Relaxed surfaces of Y4Pt9Al24 (P-1)

Miller indices refer to the conventional cell with roughly a = 7.5 Å, b = 7.5 Å, c = 13.1 Å, alpha = 95.5°, beta = 95.5°, gamma = 120.0°. A slab's termination, or an adsorbate's site, needn't be the most stable one. Unless it was free, the lattice is the bulk crystal's, which may come from another functional.

A (001) slab (24 Al, 9 Pt and 4 Y atoms), relaxed in r2SCAN:
37
Lattice="7.4908 0 0 -3.7322 6.4961 0 0 0 26.6627" pbc="T T F"
Al 4.373 1.083 7.811
Al -3.105 5.411 7.811
Al 0.631 3.244 8.008
Pt 6.846 1.038 8.668
Pt 3.178 3.245 8.669
Pt -0.636 5.452 8.669
Al 1.873 1.093 8.945
Al -1.852 3.248 8.948
Al 1.878 5.397 8.939
Y 4.394 1.061 10.927
Al -0.126 1.932 10.926
Al 2.174 3.26 10.945
Al -0.12 4.588 10.945
Y 4.356 5.418 10.928
Al 1.867 1.093 12.618
Al -1.847 3.243 12.618
Al 1.875 5.392 12.734
Pt 6.868 1.075 13.331
Pt 3.19 3.204 13.332
Pt -0.676 5.442 13.331
Al 0.638 3.254 13.928
Al 4.379 1.057 14.045
Al 4.361 5.403 14.045
Al 6.372 0.218 15.736
Y 1.852 1.089 15.735
Y -1.843 3.228 15.735
Al 2.634 4.058 15.717
Al 0.34 5.386 15.717
Al 4.373 1.057 17.717
Al 0.635 3.248 17.724
Al 4.365 5.397 17.715
Pt -0.6 1.112 17.994
Pt 3.149 3.194 17.994
Pt -0.664 5.401 17.994
Al 1.882 5.402 18.655
Al 1.873 1.067 18.852
Al 5.618 3.235 18.852

A (1-10) slab (48 Al, 18 Pt and 8 Y atoms), relaxed in r2SCAN with the first 26 atoms held:
74
Lattice="7.4919 0 0 -2.4842 12.8781 0 0 0 27.0282" pbc="T T F"
Al 2.024 4.063 11.179
Al 5.01 0.762 12.027
Al 0.037 2.191 11.988
Y 4.997 3.97 12.04
Al 0.019 5.739 12.03
Pt 2.518 6.443 12.031
Al 5.017 7.148 12.032
Y 0.039 8.917 12.022
Pt 2.493 11.1 11.979
Al 0.027 12.125 12.035
Pt 2.544 1.787 12.083
Al 5 10.696 12.075
Al 3.013 8.823 12.883
Pt 6.295 1.775 14.145
Al 1.27 0.764 14.197
Al 3.797 2.173 14.242
Y 1.29 3.971 14.188
Al 3.771 5.861 14.194
Pt -1.168 6.444 14.164
Al 1.275 7.148 14.198
Al 5.315 8.808 14.213
Al 1.331 10.699 14.203
Pt -1.158 11.102 14.195
Al 3.777 12.1 14.19
Al 5.78 4.079 15.012
Al 3.017 8.813 15.545
Al 0.055 6.24 7.568
Al 5.018 7.168 7.557
Al 1.666 8.802 7.644
Y 5.027 4.036 7.661
Al 5.024 10.824 7.698
Al 4.972 0.782 7.802
Pt 2.547 1.712 7.844
Al 0.074 2.132 7.759
Pt 2.639 6.497 7.84
Pt 2.576 11.17 7.889
Al 0.091 12.103 7.871
Al 1.946 4.139 8.197
Al -0.773 8.786 8.862
Al -0.243 4.156 9.763
Y 3.826 8.893 9.84
Al 1.232 10.604 9.842
Al 1.26 0.769 9.915
Pt 6.217 1.815 9.912
Al 3.722 2.29 9.883
Al 3.8 5.703 9.869
Al 1.259 7.035 9.871
Al 3.769 12.159 9.926
Pt 6.216 6.471 9.96
Pt -1.257 11.08 9.958
Pt 2.477 1.814 16.324
Al -0.019 2.252 16.317
Al 4.977 10.69 16.276
Al 5.004 0.771 16.35
Al 3.513 4.125 16.426
Al 0.019 5.726 16.418
Pt 2.446 6.452 16.352
Al 4.982 6.993 16.364
Y 0.059 8.905 16.352
Pt 2.472 11.109 16.368
Al 0.03 12.141 16.352
Al 5.766 4.128 17.904
Al 1.226 0.709 18.405
Pt 6.315 1.713 18.372
Pt -1.258 6.601 18.439
Pt -1.27 11.059 18.362
Al 3.838 2.153 18.517
Y 3.867 8.926 18.54
Al 3.804 12.096 18.453
Y 1.25 3.902 18.562
Al 1.285 7.067 18.614
Al 1.249 10.784 18.597
Al 3.763 5.803 18.656
Al -0.632 8.849 19.327

A (001) slab with CO added as an adsorbate (24 Al, 1 C, 1 O, 9 Pt and 4 Y atoms), relaxed in r2SCAN with the first 23 atoms held:
39
Lattice="7.4908 0 0 -3.7322 6.4961 0 0 0 26.6627" pbc="T T F"
Al 4.373 1.082 6.561
Al -3.105 5.411 6.561
Al 0.631 3.244 6.758
Pt 6.846 1.038 7.419
Pt 3.178 3.245 7.419
Pt -0.636 5.452 7.419
Al 1.873 1.093 7.695
Al -1.852 3.248 7.698
Al 1.878 5.397 7.689
Y 4.394 1.061 9.677
Al -0.126 1.932 9.676
Al 2.174 3.26 9.695
Al -0.12 4.588 9.695
Y 4.356 5.418 9.678
Al 1.867 1.093 11.368
Al -1.847 3.243 11.368
Al 1.875 5.392 11.484
Pt 6.868 1.075 12.081
Pt 3.19 3.204 12.082
Pt -0.676 5.442 12.081
Al 0.638 3.254 12.678
Al 4.379 1.057 12.795
Al 4.361 5.403 12.795
Al 6.371 0.223 14.479
Y 1.853 1.087 14.477
Y -1.849 3.229 14.522
Al 2.637 4.059 14.46
Al 0.337 5.386 14.462
Al 4.365 5.399 16.449
Al 4.371 1.059 16.452
Al 0.634 3.248 16.471
Pt -0.6 1.111 16.735
Pt 3.146 3.194 16.731
Pt -0.665 5.406 16.732
Al 1.882 5.404 17.374
Al 1.872 1.069 17.582
Al 5.617 3.237 17.642
C -1.855 3.238 19.633
O -1.842 3.24 20.77
